Relaxed crystal structures

Hf4ZnP (I422), relaxed in r2SCAN:
{"group": "I422", "cell": {"a": 6.501, "c": 5.243}, "sites": [["Hf", "8j", 0.1559, 0.6559, 0.25], ["Zn", "2a", 0, 0, 0], ["P", "2b", 0, 0, 0.5]]}

Hf2P3Se (P4mm), relaxed in r2SCAN:
{"group": "P4mm", "cell": {"a": 3.63, "c": 7.852}, "sites": [["P", "2c", 0.5, 0, 0], ["Hf", "1a", 0, 0, 0.261], ["P", "1b", 0.5, 0.5, 0.3774], ["Se", "1a", 0, 0, 0.6194], ["Hf", "1b", 0.5, 0.5, 0.7444]]}

NaHf3P4 (R-3m), relaxed in r2SCAN:
{"group": "R-3m", "cell": {"a": 3.727, "c": 38.939}, "sites": [["Hf", "3a", 0, 0, 0], ["Hf", "6c", 0, 0, 0.2536], ["P", "6c", 0, 0, 0.3722], ["P", "6c", 0, 0, 0.1156], ["Na", "3b", 0, 0, 0.5]]}

KHf3P4 (R-3m), relaxed in r2SCAN:
{"group": "R-3m", "cell": {"a": 3.747, "c": 41.096}, "sites": [["Hf", "3a", 0, 0, 0], ["Hf", "6c", 0, 0, 0.258], ["P", "6c", 0, 0, 0.37], ["P", "6c", 0, 0, 0.1091], ["K", "3b", 0, 0, 0.5]]}

BaHf3P4 (R-3m), relaxed in r2SCAN:
{"group": "R-3m", "cell": {"a": 3.807, "c": 39.834}, "sites": [["Hf", "3a", 0, 0, 0], ["Hf", "6c", 0, 0, 0.2589], ["P", "6c", 0, 0, 0.3702], ["P", "6c", 0, 0, 0.1103], ["Ba", "3b", 0, 0, 0.5]]}

BaHf3P4 (R-3m), relaxed in PBE:
{"group": "R-3m", "cell": {"a": 3.814, "c": 39.818}, "sites": [["Hf", "3a", 0, 0, 0], ["Hf", "6c", 0, 0, 0.2589], ["P", "6c", 0, 0, 0.3703], ["P", "6c", 0, 0, 0.1106], ["Ba", "3b", 0, 0, 0.5]]}

SrHf3P4 (R-3m), relaxed in r2SCAN:
{"group": "R-3m", "cell": {"a": 3.793, "c": 38.612}, "sites": [["Hf", "3a", 0, 0, 0], ["Hf", "6c", 0, 0, 0.2569], ["P", "6c", 0, 0, 0.3714], ["P", "6c", 0, 0, 0.1141], ["Sr", "3b", 0, 0, 0.5]]}

Hf2ZnC (P63/mmc), relaxed in PBE:
{"group": "P6_3/mmc", "cell": {"a": 3.269, "c": 14.298}, "sites": [["Hf", "4f", "1/3", "2/3", 0.0884], ["C", "2a", 0, 0, 0], ["Zn", "2d", "1/3", "2/3", 0.75]]}

Hf4ZnC3 (R-3m), relaxed in PBE:
{"group": "R-3m", "cell": {"a": 3.295, "c": 36.985}, "sites": [["C", "3a", 0, 0, 0], ["Hf", "6c", 0, 0, 0.3685], ["C", "6c", 0, 0, 0.2594], ["Hf", "6c", 0, 0, 0.1058], ["Zn", "3b", 0, 0, 0.5]]}

Hf3ZnC2 (P-3m1), relaxed in PBE:
{"group": "P-3m1", "cell": {"a": 3.29, "c": 9.669}, "sites": [["Hf", "1a", 0, 0, 0], ["C", "2d", "1/3", "2/3", 0.1433], ["Hf", "2d", "2/3", "1/3", 0.2666], ["Zn", "1b", 0, 0, 0.5]]}
